Relaxed surfaces of KScTe2 (R-3m)

Miller indices refer to the conventional cell with roughly a = 4.3 Å, c = 24.7 Å. A slab's termination, or an adsorbate's site, needn't be the most stable one. Unless it was free, the lattice is the bulk crystal's, which may come from another functional.

A (10-14) slab (5 K, 5 Sc and 10 Te atoms), relaxed in r2SCAN:
20
Lattice="4.3049 0 0 0 9.5241 0 0 0 28.7133" pbc="T T F"
Te 0 6.482 7.699
K 2.152 3.645 7.765
Te 0 0.859 8.192
Sc 2.152 8.33 8.31
K 0 5.61 11.107
Te 2.152 8.37 11.115
Sc 0 0.916 11.167
Te 2.152 2.907 11.358
Te 0 0.8 14.144
Sc 2.152 2.816 14.357
K 2.152 7.578 14.357
Te 0 4.832 14.569
Te 2.152 2.726 17.355
Sc 0 4.717 17.546
K 0 0.023 17.606
Te 2.152 6.786 17.598
Sc 2.152 6.827 20.403
Te 0 4.773 20.521
K 2.152 1.987 20.949
Te 0 8.674 21.014

A (10-17) slab (12 K, 12 Sc and 24 Te atoms), relaxed in r2SCAN:
48
Lattice="8.6099 0 0 -2.1525 11.9026 0 0 0 30.8276" pbc="T T F"
K 6.457 11.424 7.751
Te 0.034 9.159 8.74
Te 4.27 9.161 8.741
Te -0.006 5.286 9.296
Te 4.31 5.31 9.305
Sc 2.149 7.239 9.409
Sc 6.46 7.269 9.414
K 2.189 2.763 10.281
K 6.42 2.759 10.282
Te 0.001 0.174 11.178
Te 4.304 0.154 11.209
Sc 4.29 10.083 11.55
Sc 0.014 10.083 11.554
Te 2.151 8.068 12.089
Te 6.459 8.085 12.094
K -0.005 5.422 12.848
K 4.309 5.432 12.857
Te 2.154 2.879 13.809
Te 6.456 2.879 13.808
Sc -0.003 0.88 14.126
Sc 4.308 0.86 14.107
Te -0.009 10.775 14.447
Te 4.314 10.771 14.446
K 2.15 8.179 15.412
K 6.46 8.169 15.416
Te 0.009 5.574 16.381
Te 4.296 5.577 16.382
Sc 2.156 3.566 16.702
Sc 6.454 3.586 16.72
Te -0.001 1.567 17.019
Te 4.306 1.567 17.02
K 0.005 10.927 17.98
K 4.301 10.917 17.971
Te 2.151 8.264 18.734
Te 6.459 8.281 18.739
Sc -0.014 6.265 19.274
Sc 4.32 6.266 19.278
Te 2.152 4.272 19.65
Te 6.458 4.292 19.619
K -0.037 1.683 20.547
K 4.342 1.687 20.546
Sc 2.15 9.079 21.413
Sc 6.461 9.109 21.419
Te 4.3 11.038 21.523
Te 0.006 11.063 21.532
Te -0.034 7.189 22.088
Te 4.34 7.188 22.087
K 2.153 4.924 23.076

A (10-11) slab (8 K, 8 Sc and 16 Te atoms), relaxed in r2SCAN:
32
Lattice="8.4956 0 0 2.1814 8.329 0 0 0 30.3013" pbc="T T F"
K 2.449 8.273 7.655
Te 3.262 1.364 8.531
Te 4.306 5.547 8.552
Sc 5.113 3.125 9.849
Sc 6.21 7.257 9.854
Te 6.497 0.529 10.517
Te 7.526 4.695 10.573
K 1.081 1.998 11.265
K 2.133 6.061 11.281
Te 4.086 3.367 12.456
Te 5.17 7.559 12.451
Sc 5.371 0.812 13.314
Sc 6.445 4.993 13.306
Te 7.604 2.462 14.273
Te 8.705 6.617 14.263
K 3.268 8.048 15.143
K 2.185 3.874 15.158
Te 4.164 1.131 16.028
Te 5.244 5.305 16.039
Sc 6.396 2.781 16.988
Sc 7.504 6.929 16.996
Te 7.682 0.226 17.845
Te 8.779 4.364 17.85
K 2.191 1.595 19.036
K 3.32 5.861 19.021
Te 6.424 7.227 19.728
Te 5.271 3.064 19.785
Sc 7.74 4.666 20.448
Sc 6.655 0.468 20.452
Te 9.643 6.375 21.75
Te 8.506 2.229 21.77
K 3.005 3.649 22.647
